Relaxed structures from a DFT study of Sn on In's site at the coherent twin boundary on (111) in InAs (F-43m)

They can include metastable forms and reference structures, such as a clean host or a free molecule. Learned potentials proposed many of the starting structures, and made any amorphous part.

A guest at one site (As120In119Sn, charge +1), relaxed in r2SCAN:
240
Lattice="12.9594 -7.4821 0 0 14.9643 0 0 0 35.287" pbc="T T T"
In 6.491 -3.748 0.001
In 10.815 -3.712 0.013
In 4.335 -0.028 0.012
In 6.468 3.735 0.001
In 10.767 3.741 0.013
In 2.144 3.769 0.013
In 0 7.496 0
In 8.624 7.455 0.013
In 2.192 11.224 0.012
As 6.478 -3.74 2.641
As 10.79 -3.734 2.647
As 0 0 2.634
As 4.329 0.005 2.646
As 8.639 0.001 2.638
As 2.169 3.747 2.647
As 6.481 3.743 2.641
As 10.799 3.731 2.647
As 0 7.481 2.641
As 4.32 7.482 2.637
As 8.63 7.488 2.647
As 2.16 11.213 2.646
In 8.632 -4.983 3.535
In 2.19 -1.264 3.52
In 6.489 -1.249 3.533
In 10.798 -1.237 3.533
In 0 2.53 3.519
In 4.328 2.499 3.535
In 8.632 2.489 3.533
In 2.162 6.245 3.532
In 6.471 6.233 3.533
In 10.769 6.218 3.52
In 0 9.968 3.535
In 4.327 9.971 3.533
As 8.637 -4.986 6.17
As 2.152 -1.242 6.156
As 6.479 -1.244 6.169
As 10.799 -1.248 6.169
As 0 2.485 6.156
As 4.323 2.496 6.17
As 8.642 2.495 6.169
As 2.161 6.234 6.169
As 6.481 6.238 6.169
As 10.808 6.241 6.157
As 0 9.974 6.17
As 4.318 9.977 6.169
In 10.797 -6.232 7.056
In 4.317 -2.491 7.051
In 8.638 -2.491 7.061
In 2.164 1.25 7.056
In 6.482 1.249 7.061
In 10.8 1.246 7.061
In 0.001 4.985 7.051
In 4.322 4.99 7.061
In 8.644 4.991 7.051
In 2.161 8.728 7.061
In 6.478 8.731 7.061
In 0.001 12.467 7.056
As 10.801 -6.235 9.704
As 4.318 -2.492 9.7
As 8.639 -2.494 9.708
As 2.16 1.247 9.704
As 6.481 1.248 9.708
As 10.8 1.247 9.708
As 0 4.985 9.7
As 4.321 4.989 9.708
As 8.643 4.99 9.701
As 2.16 8.729 9.708
As 6.48 8.73 9.708
As 0 12.471 9.704
In 8.64 -4.988 10.589
In 2.16 -1.246 10.588
In 6.478 -1.247 10.588
In 10.801 -1.249 10.588
In 0 2.494 10.588
In 4.32 2.494 10.588
In 8.641 2.496 10.588
In 2.159 6.234 10.588
In 6.482 6.235 10.588
In 10.8 6.236 10.589
In 0 9.977 10.588
In 4.319 9.978 10.588
As 8.641 -4.988 13.229
As 2.161 -1.246 13.229
As 6.48 -1.247 13.228
As 10.801 -1.247 13.228
As 0.001 2.494 13.229
As 4.32 2.494 13.229
As 8.64 2.495 13.229
As 2.16 6.235 13.228
As 6.481 6.235 13.229
As 10.8 6.236 13.229
As 0.001 9.977 13.229
As 4.321 9.978 13.228
In 6.481 -3.741 14.11
In 10.8 -3.741 14.11
In 0 0 14.11
In 4.32 0 14.11
In 8.64 0 14.107
In 2.16 3.741 14.11
In 6.48 3.741 14.11
In 10.8 3.741 14.11
In 0 7.483 14.11
In 4.32 7.482 14.107
In 8.64 7.482 14.11
In 2.16 11.224 14.11
As 6.481 -3.741 16.754
As 10.8 -3.741 16.754
As 0.001 0 16.754
As 4.32 0 16.754
As 8.64 0 16.752
As 2.16 3.741 16.754
As 6.48 3.741 16.754
As 10.8 3.741 16.754
As 0.001 7.482 16.754
As 4.32 7.482 16.752
As 8.64 7.482 16.754
As 2.16 11.223 16.754
In 10.8 -6.235 17.633
In 4.32 -2.494 17.632
In 8.64 -2.494 17.633
In 2.16 1.247 17.633
In 6.48 1.246 17.632
In 10.799 1.247 17.632
In 0 4.988 17.632
In 4.32 4.988 17.632
In 8.64 4.988 17.633
In 2.161 8.729 17.632
In 6.48 8.729 17.632
In 0 12.47 17.633
As 10.8 -6.236 20.279
As 4.32 -2.495 20.278
As 8.64 -2.494 20.279
As 2.16 1.246 20.279
As 6.48 1.246 20.279
As 10.799 1.247 20.279
As 0 4.988 20.278
As 4.32 4.988 20.279
As 8.64 4.987 20.279
As 2.161 8.729 20.278
As 6.48 8.728 20.279
As 0 12.47 20.279
In 8.639 -4.989 21.154
In 2.16 -1.248 21.155
In 6.48 -1.248 21.156
In 10.8 -1.248 21.156
In 0 2.494 21.156
In 4.32 2.493 21.154
In 8.639 2.493 21.156
In 2.159 6.235 21.156
In 6.48 6.234 21.156
In 10.799 6.234 21.156
In 0 9.975 21.154
In 4.32 9.976 21.156
As 8.64 -4.989 23.801
As 2.161 -1.248 23.803
As 6.48 -1.249 23.803
As 10.801 -1.247 23.803
As 0 2.494 23.803
As 4.319 2.493 23.801
As 8.638 2.494 23.803
As 2.159 6.235 23.803
As 6.48 6.233 23.803
As 10.799 6.234 23.803
As 0 9.976 23.801
As 4.321 9.976 23.803
In 6.482 -3.743 24.686
In 10.798 -3.741 24.682
In 0 -0.001 24.68
In 4.32 -0.001 24.682
In 8.639 -0.001 24.682
In 2.16 3.74 24.682
In 6.477 3.739 24.686
In 10.799 3.739 24.682
In 0 7.483 24.685
In 4.32 7.481 24.682
In 8.638 7.481 24.683
In 2.159 11.221 24.682
As 6.485 -3.745 27.346
As 10.798 -3.739 27.342
As 0 -0.001 27.34
As 4.323 -0.001 27.342
As 8.64 0 27.341
As 2.162 3.743 27.342
As 6.474 3.738 27.346
As 10.798 3.738 27.342
As 0 7.488 27.346
As 4.32 7.481 27.34
As 8.637 7.481 27.342
As 2.162 11.22 27.342
In 8.645 -4.991 28.224
In 2.162 -1.249 28.204
In 6.483 -1.249 28.215
In 10.801 -1.244 28.215
In 0.001 2.496 28.204
In 4.315 2.49 28.223
In 8.637 2.493 28.215
In 2.16 6.238 28.215
In 6.477 6.232 28.216
In 10.798 6.234 28.204
In 0.001 9.982 28.223
In 4.324 9.974 28.215
As 8.646 -4.992 30.879
As 2.17 -1.254 30.858
As 6.485 -1.25 30.865
As 10.799 -1.241 30.865
As -0.001 2.506 30.858
As 4.314 2.49 30.879
As 8.634 2.49 30.865
As 2.16 6.241 30.865
As 6.474 6.232 30.866
As 10.789 6.229 30.859
As 0 9.982 30.879
As 4.325 9.972 30.865
In 10.815 -6.245 31.717
In 4.332 -2.501 31.739
In 8.646 -2.493 31.746
In 2.144 1.238 31.715
In 6.478 1.241 31.746
In 10.795 1.252 31.746
In 0 5.001 31.739
In 4.313 4.989 31.745
In 8.628 4.981 31.739
In 2.164 8.734 31.746
In 6.482 8.723 31.746
In 0 12.488 31.716
As 10.803 -6.237 34.398
As 4.333 -2.502 34.388
As 8.647 -2.5 34.394
As 2.156 1.245 34.397
As 6.47 1.243 34.394
As 10.801 1.257 34.394
As 0 5.003 34.388
As 4.311 4.982 34.394
As 8.626 4.981 34.388
As 2.158 8.739 34.394
As 6.489 8.726 34.394
As 0 12.474 34.398
Sn 0 0 35.281
In 8.64 0.001 35.283
In 4.32 7.482 35.283
